Relaxed surfaces of Hg2MoO4 (C2/c)

Miller indices refer to the conventional cell with roughly a = 16.2 Å, b = 6.1 Å, c = 5.1 Å, beta = 104.1°. A slab's termination, or an adsorbate's site, needn't be the most stable one. Unless it was free, the lattice is the bulk crystal's, which may come from another functional.

A (010) slab (16 Hg, 8 Mo and 32 O atoms), relaxed in r2SCAN:
56
Lattice="5.0847 0 0 1.5609 15.6205 0 0 0 25.2249" pbc="T T F"
O 2.501 0.869 7.249
O 1.603 14.752 7.249
O 2.791 6.654 7.409
O 1.312 8.966 7.409
Hg 3.582 2.595 8.017
Hg 5.606 13.026 8.017
Mo 1.271 0 8.231
Hg 4.54 4.984 8.399
Mo 2.052 7.81 8.447
Hg 4.648 10.637 8.399
O 5.629 6.712 9.04
O 3.559 8.908 9.04
O 0.483 1.275 9.147
O 3.62 14.345 9.147
O 3.085 6.803 10.178
O 1.018 8.817 10.178
O 3.077 1.173 10.389
O 6.111 14.448 10.389
Mo 4.594 7.81 10.779
Hg 2.066 5.118 10.995
Hg 2.037 10.502 10.995
Hg 1.186 2.725 11.229
Hg 2.917 12.895 11.229
Mo 3.814 0 11.441
O 5.247 6.599 11.835
O 3.941 9.021 11.835
O 0.178 1.057 12.089
O 3.926 14.563 12.089
O 2.72 1.057 13.136
O 6.468 14.563 13.136
O 2.704 6.599 13.39
O 1.399 9.021 13.39
Mo 1.271 0 13.784
Hg 3.728 2.725 13.996
Hg 5.46 12.895 13.996
Hg 4.608 5.118 14.23
Hg 4.58 10.502 14.23
Mo 2.052 7.81 14.446
O 0.535 1.173 14.836
O 3.568 14.448 14.836
O 5.627 6.803 15.047
O 3.561 8.817 15.047
O 3.026 1.275 16.078
O 6.162 14.345 16.078
O 3.087 6.712 16.185
O 1.017 8.908 16.185
Hg 1.998 4.984 16.826
Mo 4.594 7.81 16.778
Hg 2.106 10.637 16.826
Mo 3.814 0 16.994
Hg 1.039 2.595 17.208
Hg 3.064 13.026 17.208
O 5.333 6.654 17.816
O 3.855 8.966 17.816
O 5.043 0.869 17.976
O 4.145 14.752 17.976

A (11-1) slab (12 Hg, 6 Mo and 24 O atoms), relaxed in r2SCAN:
42
Lattice="7.776 0 0 -3.3777 7.8325 0 0 0 28.1743" pbc="T T F"
O -1.986 6.214 7.252
O 0.338 0.803 8.173
Mo -1.988 7.229 8.6
O -0.277 7.685 8.854
Hg 0.075 2.406 9.503
O 5.045 6.148 9.934
Hg 3.532 1.689 10.105
Hg 4.157 4.216 10.125
O 1.49 0.668 10.714
Hg -0.261 4.606 10.743
O 1.915 5.888 11.093
O 6.975 0.34 11.738
O -0.95 6.144 11.995
O 4.343 0.448 12.149
Mo -2.282 7.354 12.069
Mo 2.223 7.072 12.34
O 4.169 6.061 12.677
O 1.486 0.491 13.438
Hg 4.109 4.269 13.772
O 1.682 5.934 13.836
Hg 0.549 4.19 13.984
Hg -0.548 1.903 14.19
O 6.096 0.158 14.338
Hg 3.668 1.823 14.402
O -1.485 5.602 14.736
O 3.608 0.031 15.497
Mo 2.176 6.852 15.834
O 3.434 5.644 16.025
Mo -1.095 6.571 16.106
O -2.427 7.781 16.18
O 0.802 5.753 16.436
O 5.862 0.205 17.082
Hg 0.262 1.487 17.432
O -1.489 5.424 17.461
Hg 3.621 1.877 18.05
Hg 4.245 4.403 18.07
O -0.645 7.777 18.24
Hg -0.073 3.686 18.672
O 4.676 6.24 19.32
Mo -1.389 6.696 19.574
O -0.336 5.289 20.001
O -1.39 7.711 20.922
